Relaxed crystal structures

TlVO3 (Pbcm), relaxed in PBEsol:
{"group": "Pbcm", "cell": {"a": 5.168, "b": 10.957, "c": 5.761}, "sites": [["Tl", "4d", 0.9323, 0.4048, 0.25], ["V", "4d", 0.466, 0.166, 0.25], ["O", "4d", 0.1466, 0.1573, 0.25], ["O", "4d", 0.5847, 0.0274, 0.25], ["O", "4c", 0.5773, 0.25, 0]]}
